Relaxed structures: Fd-3m LuRh2(100) on Pmc21 AlGaN2(100) [wurtzite (11-20)]

1 cell of LuRh2(100) on 1 of AlGaN2(100), with [01-1] along [001]; the film is strained by +4.0% and −2.6% in the plane and −0.5% along its normal. The learned potential PET-MAD placed the film on the substrate, for up to three pairs of terminations. DFT then relaxed up to 6 Å on each side of the interface, with the rest of the substrate held and the rest of the film rigid, and the same atoms of each slab alone.

The interface (12 Al, 12 Ga, 7 Lu, 24 N and 14 Rh atoms), relaxed in r2SCAN+rVV10:
69
Lattice="5.0877 0 0 0 5.4351 0 0 0 44.8" pbc="T T F"
N 3.234 1.844 7.059
N 0.689 3.591 7.059
Al 4.994 1.993 7.271
Al 2.449 3.441 7.274
N 0.597 0.937 8.627
Ga 2.554 0.9 8.575
Ga 0.01 4.534 8.577
N 3.14 4.497 8.629
Al 0.003 1.819 10.218
N 3.195 1.841 10.193
N 0.65 3.593 10.193
Al 2.546 3.615 10.219
N 0.588 0.94 11.771
Ga 2.547 0.913 11.767
Ga 0.003 4.521 11.767
N 3.132 4.494 11.771
Al 0 1.816 13.336
N 3.199 1.854 13.336
N 0.655 3.581 13.336
Al 2.544 3.619 13.336
N 0.58 0.944 14.907
Ga 2.542 0.915 14.907
N 3.124 4.491 14.907
Ga 5.086 4.52 14.907
Al 0 1.816 16.477
N 3.199 1.854 16.477
N 0.655 3.581 16.477
Al 2.544 3.619 16.477
N 0.58 0.944 18.048
Ga 2.542 0.915 18.048
N 3.124 4.491 18.048
Ga 5.086 4.52 18.048
N 3.191 1.844 19.62
Al 5.081 1.813 19.615
N 0.646 3.582 19.627
Al 2.538 3.611 19.614
N 0.578 0.928 21.167
Ga 2.531 0.893 21.188
N 3.12 4.479 21.181
Ga 5.077 4.512 21.213
N 3.203 1.831 22.75
Al 5.085 1.796 22.739
Al 2.534 3.587 22.737
N 0.653 3.562 22.791
N 0.609 0.896 24.242
N 3.193 4.538 24.23
Ga 2.551 0.893 24.39
Ga 0.05 4.507 24.419
Rh 2.97 3.016 25.527
Lu 0.241 1.818 26.15
Rh 1.166 4.532 26.877
Rh 3.647 5.072 27.268
Lu 2.733 2.257 28.163
Rh 0.216 0.822 28.919
Rh 0.084 3.567 28.953
Lu 2.674 4.965 29.839
Rh 4.009 2.141 30.796
Rh 1.466 2.245 30.763
Lu 0.168 4.894 31.719
Rh 2.712 0.817 32.612
Rh 2.708 3.532 32.611
Lu 0.12 2.175 33.518
Rh 1.44 4.891 34.475
Rh 3.995 4.889 34.472
Lu 2.616 2.169 35.294
Rh 0.14 0.87 36.273
Rh 0.138 3.466 36.269
Lu 2.69 4.885 37.107
Rh 3.347 2.168 37.712

The strained slab of Fd-3m LuRh2(100) alone (7 Lu and 14 Rh atoms), relaxed in r2SCAN+rVV10:
21
Lattice="5.0877 0 0 0 5.4351 0 0 0 25.6" pbc="T T F"
Rh 2.619 2.894 6.815
Lu 0.071 1.982 7.354
Rh 1.378 4.761 8.234
Rh 3.859 4.76 8.236
Lu 2.613 1.951 9.209
Rh 0.073 0.705 10.034
Rh 0.074 3.412 10.025
Lu 2.622 4.719 10.884
Rh 1.343 2.064 11.891
Rh 3.877 2.07 11.874
Lu 0.083 4.783 12.818
Rh 2.628 0.706 13.711
Rh 2.624 3.421 13.71
Lu 0.035 2.064 14.617
Rh 1.356 4.78 15.574
Rh 3.91 4.778 15.571
Lu 2.531 2.058 16.393
Rh 0.056 0.76 17.372
Rh 0.053 3.356 17.368
Lu 2.606 4.774 18.207
Rh 3.262 2.058 18.81

The interface (12 Al, 12 Ga, 7 Lu, 24 N and 14 Rh atoms), relaxed in r2SCAN+rVV10:
69
Lattice="5.0877 0 0 0 5.4351 0 0 0 44.8" pbc="T T F"
N 0.616 0.947 7.128
N 3.158 4.485 7.128
Ga 2.424 0.736 7.308
Ga 4.968 4.695 7.307
Al 0.004 1.836 8.636
Al 2.545 3.597 8.634
N 3.204 1.845 8.66
N 0.656 3.588 8.661
N 0.579 0.953 10.238
N 3.122 4.481 10.237
Ga 2.541 0.906 10.261
Ga 5.083 4.528 10.261
N 3.194 1.85 11.811
Al 5.086 1.818 11.812
N 0.649 3.585 11.811
Al 2.541 3.617 11.812
N 0.58 0.944 13.38
Ga 2.542 0.915 13.38
N 3.124 4.491 13.38
Ga 5.086 4.52 13.38
Al 0 1.816 14.951
N 3.199 1.854 14.951
N 0.655 3.581 14.951
Al 2.544 3.619 14.951
N 0.58 0.944 16.521
Ga 2.542 0.915 16.521
N 3.124 4.491 16.521
Ga 5.086 4.52 16.521
Al 0 1.816 18.092
N 3.199 1.854 18.092
N 0.655 3.581 18.092
Al 2.544 3.619 18.092
N 0.585 0.947 19.669
Ga 2.544 0.913 19.662
N 3.13 4.495 19.654
Ga 5.086 4.526 19.656
Al 0.003 1.83 21.242
N 3.201 1.847 21.232
N 0.659 3.595 21.219
Al 2.546 3.612 21.218
Ga 2.542 0.908 22.807
N 0.595 0.966 22.83
Ga 0.006 4.548 22.784
N 3.151 4.492 22.766
N 3.244 1.912 24.332
N 0.686 3.625 24.328
Al 0.031 1.902 24.393
Al 2.558 3.648 24.38
Rh 2.995 0.343 25.605
Lu 0.292 4.655 26.193
Rh 1.13 1.985 26.882
Rh 3.588 2.649 27.208
Lu 2.749 5.235 28.203
Rh 0.194 3.753 28.941
Rh 0.053 1.075 28.979
Lu 2.645 2.501 29.839
Rh 3.971 5.084 30.809
Rh 1.426 5.183 30.783
Lu 0.134 2.402 31.733
Rh 2.674 1.04 32.624
Rh 2.678 3.76 32.626
Lu 0.086 5.118 33.532
Rh 1.406 2.399 34.489
Rh 3.96 2.397 34.485
Lu 2.582 5.112 35.308
Rh 0.104 0.974 36.282
Rh 0.106 3.814 36.287
Lu 2.656 2.393 37.121
Rh 3.313 5.112 37.725

The interface (12 Al, 12 Ga, 7 Lu, 24 N and 14 Rh atoms), relaxed in r2SCAN+rVV10:
69
Lattice="5.0877 0 0 0 5.4351 0 0 0 44.8" pbc="T T F"
N 0.616 0.947 7.246
N 3.158 4.485 7.246
Ga 2.424 0.736 7.426
Ga 4.968 4.695 7.426
Al 0.004 1.836 8.754
N 3.204 1.845 8.779
N 0.656 3.588 8.78
Al 2.545 3.597 8.753
Ga 2.541 0.906 10.379
N 0.579 0.953 10.356
N 3.122 4.481 10.355
Ga 5.083 4.528 10.38
N 3.194 1.85 11.929
Al 5.086 1.818 11.931
N 0.649 3.585 11.929
Al 2.541 3.617 11.93
N 0.58 0.944 13.498
Ga 2.542 0.915 13.498
N 3.124 4.491 13.498
Ga 5.086 4.52 13.498
Al 0 1.816 15.069
N 3.199 1.854 15.069
N 0.655 3.581 15.069
Al 2.544 3.619 15.069
N 0.58 0.944 16.64
Ga 2.542 0.915 16.64
N 3.124 4.491 16.64
Ga 5.086 4.52 16.64
Al 0 1.816 18.21
N 3.199 1.854 18.21
N 0.655 3.581 18.21
Al 2.544 3.619 18.21
N 0.591 0.93 19.754
Ga 2.547 0.913 19.782
Ga 0.001 4.513 19.791
N 3.128 4.491 19.789
Al 0.009 1.808 21.301
N 3.211 1.855 21.351
N 0.654 3.571 21.369
Al 2.546 3.622 21.369
N 0.635 0.884 22.811
Ga 2.579 0.934 22.949
N 3.124 4.504 22.947
Ga 5.076 4.473 22.979
Al 0.051 1.755 24.305
N 3.292 1.979 24.484
N 0.627 3.529 24.583
Al 2.491 3.7 24.581
Rh 3.289 0.379 25.878
Rh 0.718 0.004 26.011
Lu 4.674 3 26.727
Rh 2.229 4.198 27.686
Rh 1.969 1.496 27.753
Lu 4.582 0.234 28.54
Rh 0.782 2.951 29.527
Rh 3.325 2.855 29.564
Lu 2.055 0.188 30.452
Rh 4.617 1.551 31.365
Rh 4.613 4.266 31.364
Lu 2.071 2.91 32.257
Rh 0.807 0.195 33.203
Rh 3.338 0.19 33.206
Lu 4.616 2.91 34.129
Rh 2.073 1.563 35.088
Rh 2.067 4.253 35.086
Lu 4.612 0.191 35.757
Rh 0.746 2.9 36.882
Rh 3.397 2.917 36.877
Lu 2.068 0.179 37.593

The strained slab of Fd-3m LuRh2(100) alone (7 Lu and 14 Rh atoms), relaxed in r2SCAN+rVV10:
21
Lattice="5.0877 0 0 0 5.4351 0 0 0 25.6" pbc="T T F"
Rh 0.726 0.145 7.016
Rh 3.318 0.145 7.016
Lu 4.565 2.863 7.714
Rh 2.021 1.498 8.779
Rh 2.022 4.228 8.78
Lu 4.566 0.146 9.519
Rh 0.716 2.863 10.525
Rh 3.328 2.863 10.524
Lu 2.022 0.147 11.451
Rh 4.567 1.506 12.385
Rh 4.563 4.221 12.384
Lu 2.021 2.865 13.277
Rh 3.288 0.145 14.226
Rh 0.758 0.15 14.223
Lu 4.566 2.865 15.15
Rh 2.023 1.518 16.108
Rh 2.018 4.208 16.106
Lu 4.562 0.146 16.777
Rh 0.697 2.855 17.902
Rh 3.348 2.872 17.898
Lu 2.018 0.134 18.613
